Relaxed structures from a DFT study of the aqueous equilibrium [CeF2(H2O)6]⁺ ⇌ [CeF2(OH)(H2O)3] + 2 H2O + H⁺

They can include metastable forms and fragments. Learned potentials proposed many of the starting structures.

A dissolved species (1 Ce, 2 F, 7 H and 4 O atoms, doublet), relaxed in B3LYP-D4 in a continuum of water:
14
pbc="F F F"
Ce -0.822 -0.654 0.162
F -0.786 -2.448 -1.168
F -1.79 -1.452 2.013
O -2.558 0.464 -0.709
O 0.817 0.381 -1.69
O 1.578 -1.511 1.014
O 0.266 1.465 1.316
H -3.329 0.869 -1.121
H -0.181 2.315 1.175
H 0.777 1.35 -1.745
H 1.881 -1.157 1.865
H 2.303 -1.324 0.396
H 1.195 1.627 1.088
H 0.65 0.075 -2.595

A dissolved species (1 Ce, 2 F, 5 H and 3 O atoms, doublet), relaxed in B3LYP-D4 in a continuum of water:
11
pbc="F F F"
Ce 0.74 -0.603 0.242
F 2.804 -0.124 0.91
F 1.045 -2.7 -0.459
O -0.223 1.869 0.421
O -0.86 -0.399 -1.845
O -0.414 -1.025 2.132
H -1.058 0.494 -2.171
H -0.035 -0.966 3.021
H -1.134 1.937 0.749
H -0.192 2.443 -0.36
H -0.674 -0.925 -2.639

A dissolved species (1 Ce, 2 F, 3 H and 2 O atoms, doublet), relaxed in B3LYP-D4 in a continuum of water:
8
pbc="F F F"
Ce 0.401 0.245 0.574
F 1.459 -1.19 1.874
F 0.724 2.173 1.611
O -1.745 -0.199 1.033
O 0.54 -0.342 -1.978
H -0.3 -0.484 -2.445
H -2.13 -0.454 1.884
H 1.051 0.252 -2.551

A dissolved species (1 Ce, 2 F, 5 H and 3 O atoms, doublet), relaxed in B3LYP-D4 in a continuum of water:
11
pbc="F F F"
Ce 0.449 -0.275 0.776
F 2.661 -0.437 0.959
F -0.066 -0.142 2.942
O -1.82 0.905 0.044
O -0.1 -2.376 0.178
O 0.881 1.012 -1.487
H 0.391 -3.17 0.434
H -2.63 0.53 0.425
H 1.803 1.205 -1.72
H 0.402 1.842 -1.638
H -1.972 0.907 -0.915

A dissolved species (1 Ce, 2 F, 5 H and 3 O atoms, doublet), relaxed in B3LYP-D4 in a continuum of water:
11
pbc="F F F"
Ce 0.428 -0.696 -0.371
F 0.429 -2.484 0.944
F 0.191 -1.387 -2.465
O -2.201 -0.655 0.086
O 0.071 1.809 0.283
O 2.616 -0.258 -0.352
H -2.729 0.013 -0.379
H -2.475 -0.59 1.015
H -0.703 2.045 0.818
H 0.816 2.287 0.681
H 3.559 -0.083 -0.26

A dissolved species (1 Ce, 2 F, 9 H and 5 O atoms, doublet), relaxed in B3LYP-D4 in a continuum of water:
17
pbc="F F F"
Ce 1.063 0.415 -0.259
F 2.678 0.256 -1.809
F 1.848 2.438 0.308
O -0.998 -1.259 0.58
O 2.169 -1.012 1.144
O -0.13 -0.688 -2.394
O -1.176 1.747 -0.825
O -0.309 0.992 2.102
H -1.8 -1.317 0.036
H 1.849 -1.292 2.013
H -1.837 1.271 -1.353
H -0.813 0.161 2.025
H 0.467 -1.177 -2.982
H -0.735 -2.178 0.741
H -1.659 2.065 -0.046
H -0.841 -1.313 -2.183
H 0.225 0.89 2.904

A dissolved species (1 Ce, 2 F, 9 H and 5 O atoms, doublet), relaxed in B3LYP-D4 in a continuum of water:
17
pbc="F F F"
Ce -0.448 0.923 0.263
F -0.259 2.787 -0.967
F -0.075 1.649 2.346
O -1.576 -1.497 0.489
O 1.351 -1.006 1.192
O -2.706 1.341 0.253
O 2.316 1.338 0.007
O 0.229 -0.417 -1.956
H 1.285 -1.889 0.796
H -1.026 -2.263 0.262
H -3.338 0.805 0.753
H -0.501 -0.891 -2.383
H 2.67 1.347 -0.895
H -2.405 -1.626 0.002
H 0.628 0.116 -2.661
H 1.349 -1.16 2.15
H 2.506 0.445 0.348

A dissolved species (1 Ce, 2 F, 7 H and 4 O atoms, doublet), relaxed in B3LYP-D4 in a continuum of water:
14
pbc="F F F"
Ce -0.418 -0.672 -0.842
F -0.526 -0.22 -3.008
F -0.871 -2.848 -0.819
O 2.009 -1.352 -0.094
O 0.902 1.636 -0.651
O -2.412 0.04 0.124
O -0.497 -0.051 1.948
H 2.084 -2.068 0.557
H 2.553 -0.63 0.262
H 0.931 1.996 0.25
H 0.559 2.36 -1.199
H -2.874 0.832 -0.188
H -1.372 0.178 1.535
H -0.067 0.799 2.125

A dissolved species (1 Ce, 2 F, 9 H and 5 O atoms, doublet), relaxed in B3LYP-D4 in a continuum of water:
17
pbc="F F F"
Ce 0.173 0.149 -0.613
F 1.197 2.048 -1.175
F 0.487 -1.341 -2.238
O 0.647 0.97 1.899
O -1.506 1.068 -2.445
O 2.5 -0.788 0.229
O -1.944 0.012 0.463
O -0.623 -2.184 1.035
H 2.74 -1.668 -0.104
H -2.751 -0.049 -0.067
H -1.075 1.404 -3.248
H 1.352 1.629 2.004
H -0.255 -2.098 1.927
H -2.067 1.799 -2.141
H -1.322 -1.469 0.971
H 2.58 -0.855 1.194
H -0.135 1.372 2.309

A dissolved species (1 Ce, 2 F, 5 H and 3 O atoms, doublet), relaxed in B3LYP-D4 in a continuum of water:
11
pbc="F F F"
Ce 0.027 0.022 0.311
F -0.306 1.143 2.205
F 0.857 -2.059 0.271
O -0.629 1.174 -1.526
O -2.396 -0.966 0.446
O 2.419 1.053 0.121
H -0.577 0.856 -2.439
H -2.801 -1.192 -0.407
H -2.523 -1.752 1.002
H 3.08 0.742 0.761
H 2.851 0.979 -0.745

A dissolved species (1 Ce, 2 F, 9 H and 5 O atoms, doublet), relaxed in B3LYP-D4 in a continuum of water:
17
pbc="F F F"
Ce 0.434 -0.653 0.404
F 1.112 -2.742 0.163
F 1.38 -0.03 2.328
O -1.595 -0.893 2.026
O -1.823 -1.499 -1.073
O 2.756 0.208 -0.455
O -0.43 2.037 0.243
O -0.129 0.359 -1.751
H -2.473 -0.879 1.612
H -1.648 -0.262 2.762
H -2.664 -1.113 -0.786
H -1.371 -0.79 -1.612
H 2.695 0.769 -1.244
H 3.287 0.717 0.179
H 0.286 2.678 0.371
H -0.331 1.709 -0.693
H 0.515 0.384 -2.473

A dissolved species (1 Ce, 2 F, 7 H and 4 O atoms, doublet), relaxed in B3LYP-D4 in a continuum of water:
14
pbc="F F F"
Ce -0.577 -0.144 0.932
F 0.07 -0.351 3.038
F -2.783 0.055 1.123
O -0.337 -0.534 -1.89
O -0.495 -2.306 0.083
O -0.471 2.358 0.102
O 2.001 0.355 0.43
H -0.378 -1.421 -1.444
H 2.634 -0.145 0.969
H -1.249 2.702 -0.365
H 0.216 -2.92 0.315
H 2.266 0.185 -0.488
H 0.286 2.601 -0.455
H -1.184 -0.437 -2.352

A dissolved species (1 Ce, 2 F, 7 H and 4 O atoms, doublet), relaxed in B3LYP-D4 in a continuum of water:
14
pbc="F F F"
Ce -0.474 -0.181 -0.082
F -1.436 1.676 -0.935
F -1.694 -1.974 -0.617
O 1.651 1.434 -0.246
O -2.291 0.258 1.777
O 0.756 -0.743 1.777
O 1.062 -1.116 -1.991
H -2.837 1.054 1.681
H 2.501 0.995 -0.084
H 0.586 -1.573 2.244
H 0.642 -1.611 -2.712
H 1.785 1.951 -1.055
H 1.661 -0.488 -2.427
H -1.912 0.318 2.669

A dissolved species (1 Ce, 2 F, 7 H and 4 O atoms, doublet), relaxed in B3LYP-D4 in a continuum of water:
14
pbc="F F F"
Ce -0.417 -0.061 -0.082
F -1.253 1.953 -0.67
F -1.671 -1.871 -0.478
O 1.804 1.337 -0.716
O -2.318 0.213 1.728
O 0.962 -0.545 1.682
O 0.512 -0.873 -2.404
H -2.17 0.92 2.377
H 2.599 0.963 -0.302
H 0.751 -1.301 2.249
H 1.406 -0.58 -2.64
H 1.771 2.254 -0.4
H 0.49 -1.823 -2.603
H -2.467 -0.585 2.26

A dissolved species with 12 outer waters (1 Ce, 2 F, 31 H and 16 O atoms, doublet), relaxed in B3LYP-D4 in a continuum of water:
50
pbc="F F F"
Ce -0.284 -1.541 0.221
F -0.595 -3.594 -0.576
F -1.299 -1.807 2.314
O -2.135 -0.496 -0.585
O 0.727 -0.497 -1.903
O 2.233 -2.301 0.624
O 0.991 0.533 1.298
H -2.661 -0.285 -1.377
H 0.543 1.391 1.101
H 0.558 0.474 -1.956
H 2.344 -2.612 1.56
H 2.764 -1.473 0.562
H 1.883 0.571 0.888
H 1.681 -0.618 -2.118
O -5.056 1.947 -0.546
H -4.288 1.857 0.075
H -5.147 2.899 -0.699
O 0.757 -0.816 3.745
H -0.056 -1.248 3.398
H 0.98 -0.207 3.007
O 3.294 -3.517 -1.589
H 2.929 -3.221 -0.719
H 4.131 -3.958 -1.378
O 0.153 2.192 -1.98
H -0.071 2.467 -1.054
H 0.898 2.751 -2.247
O -1.936 2.218 -3.768
H -2.245 3.131 -3.863
H -1.193 2.265 -3.118
O -3.883 0.54 -2.694
H -3.222 1.156 -3.085
H -4.335 1.067 -1.998
O -0.492 2.718 0.607
H -0.453 3.6 1.007
H -1.406 2.354 0.795
O -2.82 1.486 0.951
H -2.548 0.697 0.363
H -2.899 1.094 1.851
O -2.873 0.066 3.341
H -2.295 -0.658 2.989
H -2.357 0.469 4.055
O 2.374 -2.962 3.256
H 1.848 -2.168 3.536
H 3.251 -2.842 3.65
O 3.477 0.143 0.147
H 3.603 -0.094 -0.802
H 4.354 0.361 0.495
O 3.423 -0.913 -2.364
H 3.497 -1.89 -2.21
H 3.86 -0.727 -3.208

A dissolved species with 12 outer waters (1 Ce, 2 F, 31 H and 16 O atoms, doublet), relaxed in B3LYP-D4 in a continuum of water:
50
pbc="F F F"
Ce -0.516 -1.108 -0.47
F -0.389 -3.076 -1.587
F -1.384 -1.953 1.445
O -2.551 -0.13 -1.178
O 0.501 0.007 -2.626
O 1.923 -1.402 0.336
O -0.067 1.373 0.234
H -2.414 0.677 -1.698
H -0.612 1.658 1.009
H 0.083 0.9 -2.67
H 2.027 -1.08 1.268
H 2.457 -0.799 -0.236
H 0.839 1.752 0.351
H 0.286 -0.444 -3.485
O 3.099 -2.497 4.574
H 4.052 -2.615 4.431
H 3.023 -2.27 5.515
O -3.796 0.68 1.001
H -3.352 0.377 0.144
H -4.537 1.238 0.725
O -4 -1.724 -2.709
H -3.473 -1.087 -2.129
H -4.501 -1.161 -3.316
O 2.45 2.394 0.347
H 2.542 3.342 0.17
H 2.871 2.233 1.234
O -1.769 1.876 2.291
H -1.991 2.762 2.613
H -2.591 1.516 1.855
O 3.491 1.723 2.738
H 2.948 0.905 2.891
H 3.256 2.325 3.46
O 2.037 -0.541 2.92
H 2.407 -1.226 3.525
H 1.077 -0.449 3.161
O 3.03 0.366 -1.466
H 2.197 0.277 -1.983
H 2.889 1.16 -0.904
O -1.857 -3.093 -3.798
H -1.311 -3.175 -2.978
H -2.666 -2.617 -3.492
O -0.145 -1.311 -4.911
H -0.605 -0.748 -5.552
H -0.831 -1.954 -4.585
O -0.618 -0.39 3.458
H -0.941 -1.015 2.763
H -0.993 0.474 3.183
O -0.757 2.422 -2.212
H -0.256 3.233 -2.385
H -0.565 2.191 -1.271

A dissolved species with 12 outer waters (1 Ce, 2 F, 29 H and 15 O atoms, doublet), relaxed in B3LYP-D4 in a continuum of water:
47
pbc="F F F"
Ce 0.958 -0.074 1.302
F 2.221 0.799 2.954
F 1.489 -2.263 1.499
O 0.204 2.333 0.578
O -0.048 -0.432 -1.112
O -1.124 -0.231 2.399
H -0.598 0.344 -1.36
H -1.251 -1.016 2.953
H -0.097 2.921 1.317
H -0.574 2.224 -0.02
H 0.673 -0.535 -1.78
O 1.544 -3.646 -2.601
H 1.181 -3.817 -1.695
H 0.75 -3.64 -3.182
O -0.712 -3.462 -4.245
H -1.375 -4.152 -4.083
H -1.169 -2.633 -4.032
O 0.381 -4.044 -0.128
H 0.813 -3.412 0.498
H -0.472 -3.612 -0.35
O -3.044 -0.243 0.54
H -2.348 -0.247 1.263
H -2.85 -1.058 0.034
O 2.609 2.953 -0.596
H 1.701 2.841 -0.22
H 2.471 3.26 -1.504
O -1.875 1.607 -1.029
H -2.432 0.985 -0.482
H -2.474 2.084 -1.621
O -0.611 3.781 2.716
H -1.247 3.123 3.115
H -1.108 4.602 2.586
O -1.851 -2.463 -0.887
H -2.188 -2.738 -1.754
H -1.187 -1.753 -1.078
O 3.021 0.244 -0.296
H 2.824 -0.212 -1.146
H 2.991 1.21 -0.501
O -2.137 1.815 3.703
H -3.07 1.866 3.449
H -1.769 1.014 3.206
O 2.142 -1.031 -2.592
H 1.989 -2.018 -2.633
H 2.338 -0.746 -3.496
O 2.047 3.402 3.599
H 1.129 3.62 3.337
H 2.137 2.448 3.373

A dissolved species with 12 outer waters (1 Ce, 2 F, 29 H and 15 O atoms, doublet), relaxed in B3LYP-D4 in a continuum of water:
47
pbc="F F F"
Ce 1.681 -0.739 -0.187
F 2.933 -0.154 1.61
F 2.612 -2.689 -0.883
O 0.3 1.471 0.005
O 0.944 -0.437 -2.656
O -0.067 -1.684 1.063
H 0.352 0.346 -2.697
H 0.016 -1.461 2.009
H -0.326 1.352 0.766
H -0.258 1.573 -0.806
H 0.363 -1.194 -2.915
O -1.057 1.474 -2.345
H -1.455 2.205 -2.84
H -1.737 0.744 -2.302
O -2.512 -0.797 0.656
H -3.12 -1.438 1.054
H -1.582 -1.174 0.807
O -1.327 3.953 2.479
H -1.931 4.51 1.966
H -0.461 4.016 2.012
O -0.799 -4.186 0.735
H -0.538 -3.224 0.902
H -1.757 -4.167 0.59
O 1.146 3.806 1.132
H 1.26 4.527 0.494
H 0.858 3.025 0.595
O 3.271 1.121 -1.26
H 3.472 1.731 -0.507
H 2.851 1.67 -1.939
O -2.632 -0.684 -2.085
H -2.633 -0.777 -1.1
H -2.031 -1.39 -2.411
O 0.069 -0.512 3.77
H -0.465 0.174 3.304
H -0.532 -0.89 4.428
O 3.659 2.384 1.16
H 3.396 1.488 1.479
H 2.856 2.936 1.264
O 0.602 -4.292 -1.632
H 1.391 -3.754 -1.381
H 0.072 -4.343 -0.799
O -1.319 1.225 2.158
H -2.051 0.729 1.736
H -1.579 2.167 2.287
O -0.761 -2.525 -3.114
H -0.291 -3.24 -2.596
H -0.887 -2.876 -4.007
